Relaxed surfaces of Ba6Bi3O (Cmc21)

Miller indices refer to the conventional cell with roughly a = 13.4 Å, b = 16.6 Å, c = 8.0 Å. A slab's termination, or an adsorbate's site, needn't be the most stable one. Unless it was free, the lattice is the bulk crystal's, which may come from another functional.

A (221) slab (36 Ba, 18 Bi and 6 O atoms), relaxed in PBEsol with the first 20 atoms held:
60
Lattice="10.669 0 0 2.3673 19.0659 0 0 0 27.8535" pbc="T T F"
Ba 2.775 5.002 12.259
Ba 2.116 9.116 12.546
Ba 5.016 14.099 12.849
Ba 10.92 13.535 13.078
Ba 8.02 9.134 13.154
Bi 2.463 16.32 13.354
Bi 2.836 1.795 13.701
O 2.49 6.984 13.821
Ba 10.261 18.303 13.791
Bi 4.925 10.745 13.951
Bi 8.111 15.48 14
Ba 10.01 3.021 14.24
Bi 7.833 5.954 14.634
Ba 6.086 2.851 14.847
Ba 5.406 17.616 14.768
O 8.179 1.469 14.972
Bi 10.573 10.494 14.981
Ba 4.583 7.429 15.137
Ba 11.328 6.942 15.537
Ba 7.63 12.312 15.595
Ba 5.175 17.644 7.914
Ba 2.348 2.572 8.226
Ba 5.068 7.143 8.383
Ba 8.1 2.174 8.628
Ba 10.708 6.916 8.666
Bi 2.469 9.205 9.11
O 2.655 0.435 9.41
Bi 5.173 14.631 9.456
Bi 7.947 8.77 9.619
Ba 10.377 11.5 9.555
Bi 5.188 3.93 9.681
Ba 12.42 15.39 9.972
Ba 5.262 11.13 10.075
Bi 10.283 18.318 10.254
Bi 10.615 3.804 10.442
Ba 8.485 15.267 10.474
O 10.575 13.738 10.554
Ba 4.701 0.689 10.907
Ba 0.702 0.242 11.132
Ba 7.746 5.586 11.279
Ba 2.755 11.697 16.671
Ba 2.27 15.983 16.905
Ba 2.526 1.688 17.208
Ba 8.006 15.657 17.442
Ba 8.576 1.325 17.507
Bi 10.837 4.084 17.61
Ba 7.843 5.83 18.142
Bi 2.879 8.461 18.105
O 2.478 13.799 18.243
Bi 5.124 17.443 18.339
Bi 5.502 3.077 18.387
Ba 9.905 9.522 18.436
O 7.95 8.179 18.78
Bi 10.529 17.271 19.004
Bi 7.898 12.445 19.069
Ba 2.894 5.3 19.242
Ba 6.054 9.46 19.31
Ba 4.673 14.094 19.366
Ba 11.145 13.867 19.688
Ba 7.718 19.019 19.956

A (221) slab (36 Ba, 18 Bi and 6 O atoms), relaxed in PBEsol with the first 22 atoms held:
60
Lattice="10.669 0 0 2.3673 19.0659 0 0 0 28.5901" pbc="T T F"
Ba 5.142 17.373 11.972
Ba 2.116 2.421 12.259
Ba 5.016 7.404 12.562
Ba 10.92 6.841 12.792
Ba 8.02 2.439 12.867
Bi 2.463 9.625 13.067
Bi 5.204 14.166 13.414
O 2.49 0.289 13.535
Ba 10.261 11.609 13.504
Bi 4.925 4.05 13.664
Bi 8.111 8.785 13.713
Ba 12.377 15.392 13.953
Bi 10.2 18.325 14.347
Ba 5.406 10.922 14.481
Ba 8.453 15.222 14.56
Bi 10.573 3.8 14.694
O 10.546 13.84 14.685
Ba 4.583 0.734 14.85
Ba 0.659 0.247 15.251
Ba 7.63 5.617 15.308
Ba 2.775 5.002 16.331
Ba 2.116 9.116 16.618
Ba 4.639 15.009 7.953
Ba 5.04 0.491 8.087
Ba 10.648 0.239 8.341
Ba 10.394 14.645 8.447
Bi 2.412 2.51 8.822
Ba 10.375 4.826 9.219
Bi 5.198 7.83 9.248
Bi 7.933 2.111 9.349
O 4.854 13.237 9.366
Bi 7.506 16.345 9.36
Ba 5.229 4.446 9.72
Ba 1.82 8.683 9.662
Bi 10.32 11.633 9.936
Ba 8.491 8.59 10.119
Bi 2.241 16.288 10.194
O 10.598 7.041 10.275
Ba 6.935 12.968 10.492
Ba 3.048 12.696 10.855
Ba 10.027 18.013 10.997
Ba 4.9 14.09 16.9
Ba 7.996 9.041 17.194
Ba 10.88 13.719 17.202
Bi 2.515 16.439 17.34
Bi 2.87 1.797 17.83
Ba 10.216 18.235 17.856
O 2.428 6.995 17.979
Ba 9.915 2.866 18.134
Bi 4.98 10.704 18.117
Bi 7.848 15.54 18.107
O 7.963 1.526 18.483
Bi 7.918 5.822 18.773
Bi 10.541 10.612 18.896
Ba 6.07 2.8 19.002
Ba 5.224 17.69 18.992
Ba 4.603 7.343 19.172
Ba 11.205 7.129 19.56
Ba 7.622 12.451 19.653
Ba 2.749 11.105 20.6

A (111) slab (24 Ba, 12 Bi and 4 O atoms), relaxed in PBEsol with the first 14 atoms held:
40
Lattice="10.669 0 0 2.3673 13.1166 0 0 0 27.5569" pbc="T T F"
Bi 2.463 5.093 11.485
Bi 8.111 4.086 11.815
Ba 7.63 0.568 12.266
Ba 10.261 6.819 12.556
Ba 5.142 12.764 13.026
Ba 5.406 5.846 13.249
Bi 5.204 9.26 13.321
Ba 12.377 10.238 14.236
O 10.546 8.53 14.411
Ba 2.116 3.432 14.664
Ba 8.453 9.876 14.753
O 2.49 0.998 15.159
Ba 8.02 3.248 15.244
Bi 10.2 12.873 15.583
Ba 1.655 5.574 8.105
O 10.491 4.191 8.436
Ba 4.627 11.829 8.45
Ba 8.426 5.258 8.519
Ba 10.365 11.455 8.758
Bi 10.257 8.142 9.209
O 4.84 9.675 9.194
Bi 7.47 12.633 10.198
Ba 10.883 2.646 10.253
Ba 6.935 9.175 10.254
Ba 4.94 2.957 10.364
Ba 3.024 8.78 10.488
Bi 2.213 12.242 10.98
Ba 4.698 1.049 16.34
Bi 4.979 4.613 16.607
Ba 4.84 8.11 16.603
Ba 10.926 7.495 16.72
Ba 0.781 0.413 16.956
Bi 10.559 4.024 17.387
Bi 2.353 10.101 17.879
Bi 7.894 8.815 18.151
Ba 7.642 5.436 18.722
Ba 9.911 11.534 18.708
Ba 2.818 3.863 19.199
Bi 3.587 0.619 19.479
Ba 5.258 10.57 19.766

A (110) slab (12 Ba, 6 Bi and 2 O atoms), relaxed in PBEsol with the first 8 atoms held:
20
Lattice="7.9888 0 0 0 10.669 0 0 0 24.2378" pbc="T T F"
O 7.04 8.179 10.132
Ba 0.142 6.086 10.991
Bi 6.62 2.836 11.375
Ba 7.942 10.01 11.593
Ba 3.947 0.659 12.645
Bi 2.626 7.833 12.863
Ba 4.136 4.583 13.246
O 3.046 2.49 14.106
Ba 0.32 8.461 7.992
Bi 2.354 5.611 8.399
Ba 0.547 2.699 8.472
Ba 4.471 2.933 8.694
Bi 2.57 0.136 9.267
Ba 4.488 7.967 9.897
Ba 0.494 2.702 14.341
Bi 6.565 10.533 14.971
Ba 0.476 7.736 15.544
Bi 6.348 5.058 15.839
Ba 4.542 7.97 15.766
Ba 4.314 2.208 16.246

A (131) slab (36 Ba, 18 Bi and 6 O atoms), relaxed in PBEsol with the first 20 atoms held:
60
Lattice="13.3285 0 0 -1.8568 15.4115 0 0 0 27.8496" pbc="T T F"
Ba 12.273 3.525 12.217
Ba 0.068 9.946 12.338
Ba 8.533 1.304 12.473
Bi 3.392 9.547 13.041
Ba 2.394 6.011 13.065
Ba 6.829 8.916 13.435
Bi 3.605 15.178 13.392
Ba 1.914 0.223 13.524
O 10.268 2.816 13.548
Bi 12.133 6.923 13.605
Ba 8.462 12.689 14.17
Ba 9.245 4.966 14.35
Bi -1.34 12.511 14.399
Bi 5.739 5.77 14.566
Ba 2.15 12.268 14.883
Bi 1.151 3.146 15.13
O 8.108 10.373 15.076
Ba 4.621 2.62 15.295
Ba 10.437 9.511 15.453
Ba 11.22 1.788 15.633
Ba 8.549 5.01 7.992
Ba 5.426 14.25 8.053
Ba 1.662 12.164 8.48
Bi 11.751 4.576 8.823
Ba 11.019 1.258 8.87
Ba 8.472 10.671 8.997
Bi 7.326 2.12 9.208
Ba 1.813 4.354 9.191
Bi 11.94 10.558 9.205
O 3.424 13.654 9.287
Ba 3.913 8.072 9.906
Bi 7.389 7.537 10.127
Ba 4.382 0.433 10.155
Bi 0.965 1.18 10.282
Ba 10.936 7.468 10.386
O 3.297 5.759 10.666
Bi 7.772 13.681 10.671
Ba 11.281 13.408 10.964
Ba 5.599 4.702 11.155
Ba 4.498 12.477 11.355
Ba 3.905 8.265 16.392
Ba 4.985 14.707 16.594
Ba -0.06 6.257 16.933
Bi 8.321 14.27 17.371
Ba 7.179 10.765 17.506
Ba 7.016 4.782 17.638
O 2.16 7.208 17.916
Bi 3.698 11.672 17.856
Ba 11.645 13.001 17.884
Bi 10.435 4.316 17.972
Ba 1.427 1.575 18.305
Bi 11.765 9.491 18.611
Bi 5.152 1.905 18.733
O -0.104 14.685 18.704
Ba 3.475 5.485 19.035
Bi 6.142 7.738 19.078
Ba 8.822 1.512 19.18
Ba 1.739 9.166 19.357
Ba 2.002 14.163 19.582
Ba 9.577 7.232 19.741
